Relaxed structures: Pna21 ZnSiN2(010) on P21/c TaON(100)

1 cell of ZnSiN2(010) on 1 of TaON(100), with [001] along [010]; the film is strained by +0.2% and −1.1% in the plane and +0.4% along its normal. The learned potential PET-MAD placed the film on the substrate, for up to three pairs of terminations. DFT then relaxed up to 6 Å on each side of the interface, with the rest of the substrate held and the rest of the film rigid, and the same atoms of each slab alone.

The interface (40 N, 16 O, 12 Si, 16 Ta and 12 Zn atoms), relaxed in r2SCAN+rVV10:
96
Lattice="5.0313 0 0 0 5.1739 0 0 0 50.4" pbc="T T F"
O 1.169 0.209 6.504
O 1.349 2.797 6.504
Ta 2.157 1.401 7.646
Ta 0.357 3.987 7.649
N 3.767 0.172 8.237
N 3.779 2.757 8.239
N 1.295 0.059 8.991
N 1.22 2.645 8.992
Ta 4.754 1.399 9.606
Ta 2.793 3.986 9.604
O 3.395 2.288 10.732
O 4.152 4.875 10.731
O 0.858 1.373 11.385
O 1.659 3.96 11.383
Ta 2.291 2.242 12.488
Ta 0.225 4.829 12.488
N 3.742 0.995 13.22
N 3.805 3.582 13.22
N 1.29 0.886 13.779
N 1.226 3.473 13.779
Ta 4.807 2.226 14.51
Ta 2.74 4.813 14.51
O 4.168 0.496 15.634
O 3.379 3.083 15.634
O 0.864 2.208 16.252
O 1.652 4.795 16.252
Ta 0.225 0.478 17.376
Ta 2.291 3.065 17.376
N 3.742 1.818 18.107
N 3.805 4.405 18.107
N 1.29 1.709 18.667
N 1.226 4.296 18.667
Ta 2.74 0.463 19.398
Ta 4.807 3.049 19.398
O 4.183 1.296 20.511
O 3.373 3.9 20.515
O 1.661 0.455 21.146
O 0.858 3.037 21.149
Ta 0.209 1.296 22.264
Ta 2.29 3.892 22.262
N 3.71 2.601 22.914
N 3.808 0.027 23.013
N 1.302 2.548 23.573
N 1.202 5.139 23.554
Ta 2.758 1.278 24.234
Ta 4.833 3.815 24.311
O 4.372 1.952 25.145
O 3.014 4.255 25.186
N 0.409 4.298 26.233
Si 2.086 4.515 26.517
N 2.466 1.02 26.614
Zn 4.606 0.905 26.699
N 2.585 3.574 27.88
Si 2.071 1.92 28.033
Zn 4.61 3.644 27.971
N 0.346 1.812 28.266
N 2.854 1.237 29.432
Si 4.585 1.131 29.639
Zn 2.072 4.54 29.616
N 0.038 4.635 29.766
N 0.036 2.054 31.032
Zn 2.071 1.939 31.175
Si 4.586 3.721 31.176
N 2.848 3.817 31.34
N 0.332 4.385 32.576
Zn 4.583 1.086 32.744
Si 2.068 4.477 32.742
N 2.549 0.967 32.911
N 2.55 3.554 34.144
Si 2.068 1.89 34.314
Zn 4.583 3.673 34.311
N 0.332 1.796 34.478
N 2.848 1.226 35.712
Si 4.583 1.134 35.877
Zn 2.07 4.524 35.879
N 0.036 4.644 36.048
N 0.035 2.057 37.278
Zn 2.07 1.939 37.446
Si 4.584 3.721 37.448
N 2.848 3.814 37.614
N 0.332 4.385 38.847
Zn 4.582 1.083 39.002
Si 2.071 4.477 39.015
N 2.55 0.969 39.171
N 2.547 3.56 40.422
Zn 4.58 3.651 40.539
Si 2.067 1.891 40.571
N 0.325 1.776 40.732
N 2.841 1.235 41.98
Si 4.575 1.127 42.154
Zn 2.062 4.569 42.22
N 0.053 4.647 42.325
Si 4.359 3.559 43.423
N 0.051 2.046 43.525
Zn 1.964 2.159 43.598
N 2.824 3.834 43.906

The strained slab of Pna21 ZnSiN2(010) alone (24 N, 12 Si and 12 Zn atoms), relaxed in r2SCAN+rVV10:
48
Lattice="5.0313 0 0 0 5.1739 0 0 0 30.72" pbc="T T F"
N 0.299 4.364 6.547
Zn 4.489 0.882 6.845
N 2.567 0.968 6.925
Si 1.841 4.631 7.015
N 2.567 3.548 8.123
Zn 4.576 3.625 8.229
Si 2.062 1.893 8.291
N 0.33 1.787 8.477
N 2.843 1.246 9.717
Si 4.582 1.129 9.88
Zn 2.067 4.545 9.912
N 0.031 4.634 10.033
N 0.037 2.052 11.281
Zn 2.067 1.939 11.446
Si 4.588 3.718 11.438
N 2.85 3.813 11.609
N 0.332 4.383 12.841
Zn 4.583 1.084 13.009
Si 2.068 4.475 13.007
N 2.549 0.965 13.176
N 2.55 3.552 14.409
Si 2.068 1.888 14.578
Zn 4.583 3.671 14.576
N 0.332 1.794 14.743
N 2.848 1.224 15.977
Si 4.583 1.132 16.142
Zn 2.07 4.522 16.144
N 0.036 4.642 16.312
N 0.035 2.055 17.542
Zn 2.07 1.937 17.71
Si 4.584 3.719 17.712
N 2.848 3.812 17.879
N 0.332 4.383 19.112
Zn 4.582 1.081 19.267
Si 2.071 4.475 19.28
N 2.55 0.967 19.436
N 2.547 3.558 20.687
Si 2.067 1.889 20.836
Zn 4.58 3.649 20.804
N 0.325 1.774 20.997
N 2.841 1.233 22.245
Si 4.575 1.125 22.419
Zn 2.062 4.567 22.485
N 0.053 4.645 22.59
Si 4.359 3.557 23.688
N 0.051 2.044 23.79
Zn 1.964 2.156 23.863
N 2.825 3.833 24.171

The interface (40 N, 16 O, 12 Si, 16 Ta and 12 Zn atoms), relaxed in r2SCAN+rVV10:
96
Lattice="5.0313 0 0 0 5.1739 0 0 0 50.4" pbc="T T F"
O 1.169 0.209 6.541
O 1.349 2.797 6.54
Ta 2.157 1.401 7.682
Ta 0.357 3.987 7.686
N 3.767 0.172 8.273
N 3.779 2.757 8.276
N 1.295 0.059 9.027
N 1.22 2.645 9.028
Ta 4.754 1.399 9.642
Ta 2.793 3.986 9.64
O 3.395 2.288 10.768
O 4.152 4.875 10.767
O 0.858 1.373 11.421
O 1.659 3.96 11.42
Ta 2.291 2.242 12.525
Ta 0.225 4.829 12.525
N 3.742 0.995 13.256
N 3.805 3.582 13.256
N 1.29 0.886 13.815
N 1.226 3.473 13.815
Ta 4.807 2.226 14.546
Ta 2.74 4.813 14.546
O 4.168 0.496 15.671
O 3.379 3.083 15.671
O 0.864 2.208 16.288
O 1.652 4.795 16.288
Ta 0.225 0.478 17.413
Ta 2.291 3.065 17.413
N 3.742 1.818 18.144
N 3.805 4.405 18.144
N 1.29 1.709 18.703
N 1.226 4.296 18.703
Ta 2.74 0.463 19.434
Ta 4.807 3.049 19.434
O 4.168 1.341 20.561
O 3.385 3.878 20.564
O 1.66 0.455 21.139
O 0.868 3.036 21.203
Ta 0.225 1.332 22.29
Ta 2.341 3.835 22.314
N 3.785 0.066 22.919
N 3.782 2.618 23.228
N 1.231 5.113 23.437
N 1.312 2.526 23.658
Ta 2.687 1.105 24.305
Ta 4.83 3.987 24.338
O 2.956 4.432 25.13
O 4.837 0.842 25.209
N 0.072 3.349 26.268
N 2.8 1.673 26.523
Si 4.568 1.738 26.526
Zn 2.031 3.537 26.515
N 0.311 1.048 27.883
Zn 4.568 4.353 27.947
Si 2.05 0.999 27.972
N 2.558 4.529 28.186
N 2.553 1.936 29.361
Zn 4.576 1.802 29.586
Si 2.06 3.596 29.567
N 0.325 3.674 29.721
N 2.843 4.249 30.968
Zn 2.07 0.956 31.115
Si 4.581 4.339 31.121
N 0.038 0.829 31.295
N 0.033 3.417 32.522
Si 4.581 1.753 32.692
Zn 2.067 3.535 32.69
N 2.846 1.659 32.859
N 0.329 1.089 34.091
Si 2.065 0.997 34.258
Zn 4.58 4.387 34.26
N 2.546 4.506 34.426
N 2.547 1.919 35.659
Zn 4.581 1.801 35.827
Si 2.065 3.584 35.829
N 0.329 3.677 35.993
N 2.845 4.248 37.227
Zn 2.067 0.949 37.394
Si 4.581 4.34 37.393
N 0.033 0.83 37.563
N 0.033 3.417 38.793
Si 4.578 1.753 38.964
Zn 2.066 3.538 38.952
N 2.84 1.664 39.12
N 0.321 1.1 40.37
Si 2.06 1.005 40.52
Zn 4.578 4.401 40.484
N 2.541 4.507 40.676
N 2.55 1.923 41.926
Si 2.085 3.58 42.1
Zn 4.57 1.844 42.169
N 0.344 3.664 42.264
Si 4.496 4.628 43.355
N 2.87 4.284 43.455
Zn 1.938 0.848 43.572
N 0.062 0.894 43.87

The strained slab of Pna21 ZnSiN2(010) alone (24 N, 12 Si and 12 Zn atoms), relaxed in r2SCAN+rVV10:
48
Lattice="5.0313 0 0 0 5.1739 0 0 0 30.72" pbc="T T F"
N 0.059 3.492 6.527
Zn 1.942 3.449 6.824
N 2.872 1.702 6.939
Si 4.497 2.045 7.028
N 0.346 1.081 8.128
Zn 4.573 4.43 8.235
Si 2.088 0.996 8.293
N 2.557 4.512 8.473
N 2.542 1.918 9.72
Zn 4.579 1.81 9.911
Si 2.063 3.589 9.878
N 0.325 3.685 10.03
N 2.844 4.25 11.278
Zn 2.067 0.951 11.446
Si 4.582 4.34 11.433
N 0.035 0.83 11.611
N 0.032 3.419 12.839
Si 4.581 1.756 13.008
Zn 2.067 3.538 13.007
N 2.845 1.662 13.175
N 0.329 1.092 14.408
Si 2.065 0.999 14.574
Zn 4.58 4.39 14.576
N 2.546 4.509 14.743
N 2.547 1.922 15.976
Zn 4.58 1.803 16.143
Si 2.065 3.586 16.145
N 0.329 3.68 16.31
N 2.845 4.251 17.544
Zn 2.067 0.952 17.711
Si 4.58 4.342 17.709
N 0.033 0.832 17.879
N 0.032 3.419 19.109
Si 4.578 1.756 19.281
Zn 2.065 3.54 19.268
N 2.84 1.666 19.437
N 0.32 1.103 20.686
Si 2.059 1.008 20.836
Zn 4.578 4.403 20.801
N 2.541 4.509 20.993
N 2.55 1.926 22.242
Si 2.085 3.583 22.416
Zn 4.569 1.846 22.485
N 0.344 3.667 22.581
Si 4.495 4.631 23.672
N 2.87 4.286 23.772
Zn 1.938 0.85 23.889
N 0.061 0.897 24.186
